Relaxed structures: Fm-3m Ag(111) on R-3m RbHoSe2(10-14)

16 cells of Ag(111) on 3 of RbHoSe2(10-14), with [2-1-1] along [3-2-1-1]; the film is strained by +1.6% and −1.1% in the plane and +0.0% along its normal. The learned potential PET-MAD placed the film on the substrate, for up to three pairs of terminations. DFT then relaxed up to 6 Å on each side of the interface, with the rest of the substrate held and the rest of the film rigid, and the same atoms of each slab alone.

The interface (Ag80Ho18Rb18Se36), relaxed in r2SCAN+rVV10:
152
Lattice="4.1762 9.2543 0 -8.3524 9.2543 0 0 0 43.2" pbc="T T F"
Se 0.002 2.468 7.577
Rb -6.259 8.978 7.567
Rb -2.083 8.978 7.567
Rb 2.094 8.978 7.567
Se -4.175 11.723 7.577
Se 0.001 11.723 7.577
Se -4.177 6.285 8.027
Se 0 6.285 8.027
Se -4.177 15.54 8.027
Ho -2.09 4.283 8.064
Ho -6.266 13.538 8.064
Ho -2.09 13.538 8.064
Se -2.089 4.351 10.824
Se -6.265 13.605 10.824
Se -2.089 13.605 10.824
Rb 0.001 1.654 10.893
Ho -4.178 6.362 10.91
Ho -0.002 6.362 10.91
Rb -4.176 10.908 10.893
Rb 0.001 10.908 10.893
Ho -4.178 15.617 10.91
Se -6.265 8.289 11.119
Se -2.089 8.289 11.119
Se 2.087 8.289 11.119
Se -4.176 6.275 13.821
Se 0 6.275 13.821
Se -4.176 15.529 13.821
Rb -2.088 3.601 14.041
Ho -6.264 8.228 14.041
Ho -2.088 8.228 14.041
Ho 2.088 8.228 14.041
Rb -6.264 12.855 14.041
Rb -2.088 12.855 14.041
Se 0 0.926 14.261
Se -4.176 10.18 14.261
Se 0 10.18 14.261
Se -6.264 8.159 16.908
Se -2.088 8.159 16.908
Se 2.088 8.159 16.908
Ho 0 0.858 17.128
Rb -4.176 5.485 17.128
Rb 0 5.485 17.128
Ho -4.176 10.112 17.128
Ho 0 10.112 17.128
Rb -4.176 14.739 17.128
Se -2.088 2.811 17.348
Se -6.264 12.065 17.348
Se -2.088 12.065 17.348
Se -0.002 0.788 19.987
Se -4.174 10.048 19.985
Se -0.001 10.044 19.987
Ho -2.089 2.734 20.22
Rb -6.265 7.372 20.243
Ho -6.264 11.989 20.219
Ho -2.088 11.993 20.218
Rb -2.088 7.373 20.259
Rb 2.086 7.37 20.268
Se -4.177 4.696 20.444
Se -0.002 4.697 20.452
Se -4.179 13.951 20.461
Se -2.1 2.663 23.083
Se -6.266 11.909 23.073
Se -2.081 11.919 23.082
Ho -0.014 4.578 23.28
Rb -4.17 9.271 23.265
Rb -0.009 9.26 23.263
Rb 4.159 9.271 23.275
Ho -4.173 13.844 23.302
Ho -0.013 13.854 23.272
Se -2.089 6.515 23.632
Se -2.096 15.787 23.583
Se 2.08 6.499 23.671
Ag 1.777 4.975 26.137
Ag -6.309 11.349 26.096
Ag -1.356 11.921 26.087
Ag -1.611 14.8 26.136
Ag -0.557 3.247 26.214
Ag -0.84 6.118 26.177
Ag -3.42 7.301 26.228
Ag 1.535 7.904 26.218
Ag 1.27 10.778 26.233
Ag -4.213 15.956 26.236
Ag -3.203 4.368 26.259
Ag -6.058 8.471 26.259
Ag -3.971 13.058 26.291
Ag -0.305 0.374 26.403
Ag -1.101 9.055 26.36
Ag -3.699 10.198 26.355
Ag 0.143 4.778 28.519
Ag -5.074 7.053 28.547
Ag -0.667 13.442 28.525
Ag 0.412 1.903 28.59
Ag -2.199 3.029 28.586
Ag -2.469 5.906 28.577
Ag 2.488 6.48 28.563
Ag -0.116 7.621 28.561
Ag -2.752 8.78 28.61
Ag 2.191 9.376 28.593
Ag -5.374 9.982 28.573
Ag -0.388 10.584 28.575
Ag -2.977 11.713 28.596
Ag -5.621 12.861 28.552
Ag -3.246 14.598 28.564
Ag -3.516 17.45 28.596
Ag -1.244 1.633 30.909
Ag 1.105 3.368 30.909
Ag -1.505 4.525 30.909
Ag -4.115 5.682 30.909
Ag 0.844 6.26 30.909
Ag -1.766 7.417 30.909
Ag 3.194 7.996 30.909
Ag -4.376 8.574 30.909
Ag 0.584 9.152 30.909
Ag -6.986 9.731 30.909
Ag -2.027 10.309 30.909
Ag -4.637 11.466 30.909
Ag 0.323 12.044 30.909
Ag -2.288 13.201 30.909
Ag -4.898 14.358 30.909
Ag -2.549 16.093 30.909
Ag -0.554 3.146 33.247
Ag -3.164 4.303 33.247
Ag 1.795 4.881 33.247
Ag -0.815 6.038 33.247
Ag -3.425 7.195 33.247
Ag 1.534 7.773 33.247
Ag -6.036 8.352 33.247
Ag -1.076 8.93 33.247
Ag 3.883 9.509 33.247
Ag -3.687 10.087 33.247
Ag 1.273 10.665 33.247
Ag -6.297 11.244 33.247
Ag -1.337 11.822 33.247
Ag -3.948 12.979 33.247
Ag -1.598 14.714 33.247
Ag -4.209 15.871 33.247
Ag 0.4 1.771 35.605
Ag -2.211 2.927 35.605
Ag 0.138 4.663 35.605
Ag -2.472 5.819 35.605
Ag 2.488 6.398 35.605
Ag -5.082 6.976 35.605
Ag -0.122 7.555 35.605
Ag -2.733 8.711 35.605
Ag 2.227 9.29 35.605
Ag -5.343 9.868 35.605
Ag -0.384 10.447 35.605
Ag -2.994 11.603 35.605
Ag -5.604 12.76 35.605
Ag -0.644 13.339 35.605
Ag -3.255 14.495 35.605
Ag -3.516 17.387 35.605

The strained slab of Fm-3m Ag(111) alone (Ag80), relaxed in r2SCAN+rVV10:
80
Lattice="4.1762 9.2543 0 -8.3524 9.2543 0 0 0 22.4" pbc="T T F"
Ag -0.319 0.354 6.535
Ag -0.58 3.246 6.533
Ag -3.19 4.402 6.533
Ag 1.769 4.981 6.532
Ag -0.842 6.138 6.533
Ag -3.451 7.294 6.534
Ag 1.508 7.872 6.533
Ag -6.061 8.451 6.533
Ag -1.102 9.029 6.534
Ag -3.712 10.186 6.534
Ag 1.247 10.764 6.534
Ag -6.322 11.344 6.534
Ag -1.363 11.922 6.533
Ag -3.973 13.079 6.533
Ag -1.624 14.814 6.533
Ag -4.234 15.97 6.533
Ag 0.381 1.867 8.867
Ag -2.229 3.023 8.867
Ag 0.12 4.759 8.867
Ag -2.49 5.915 8.867
Ag 2.469 6.493 8.867
Ag -5.101 7.072 8.867
Ag -0.141 7.651 8.867
Ag -2.752 8.806 8.868
Ag 2.207 9.385 8.867
Ag -5.362 9.964 8.867
Ag -0.403 10.543 8.867
Ag -3.012 11.699 8.867
Ag -5.623 12.856 8.867
Ag -0.663 13.435 8.867
Ag -3.273 14.591 8.867
Ag -3.535 17.483 8.868
Ag -1.268 1.635 11.201
Ag 1.081 3.37 11.201
Ag -1.529 4.527 11.201
Ag -4.139 5.683 11.201
Ag 0.82 6.262 11.201
Ag -1.79 7.418 11.201
Ag 3.169 7.997 11.201
Ag -4.4 8.575 11.201
Ag 0.559 9.154 11.201
Ag -7.01 9.732 11.201
Ag -2.051 10.31 11.201
Ag -4.661 11.467 11.201
Ag 0.298 12.046 11.201
Ag -2.312 13.202 11.201
Ag -4.922 14.359 11.201
Ag -2.573 16.094 11.201
Ag -0.579 3.147 13.54
Ag -3.189 4.304 13.54
Ag 1.77 4.883 13.54
Ag -0.84 6.04 13.54
Ag -3.45 7.196 13.54
Ag 1.509 7.775 13.54
Ag -6.06 8.353 13.54
Ag -1.101 8.931 13.54
Ag 3.858 9.51 13.54
Ag -3.711 10.088 13.54
Ag 1.248 10.667 13.54
Ag -6.321 11.245 13.54
Ag -1.362 11.823 13.54
Ag -3.972 12.98 13.54
Ag -1.623 14.715 13.54
Ag -4.233 15.872 13.54
Ag 0.375 1.772 15.898
Ag -2.235 2.929 15.898
Ag 0.114 4.664 15.898
Ag -2.496 5.821 15.898
Ag 2.463 6.399 15.898
Ag -5.106 6.978 15.898
Ag -0.147 7.556 15.898
Ag -2.757 8.713 15.898
Ag 2.202 9.291 15.898
Ag -5.367 9.869 15.898
Ag -0.408 10.448 15.898
Ag -3.018 11.605 15.898
Ag -5.628 12.761 15.898
Ag -0.669 13.34 15.898
Ag -3.279 14.497 15.898
Ag -3.54 17.389 15.898
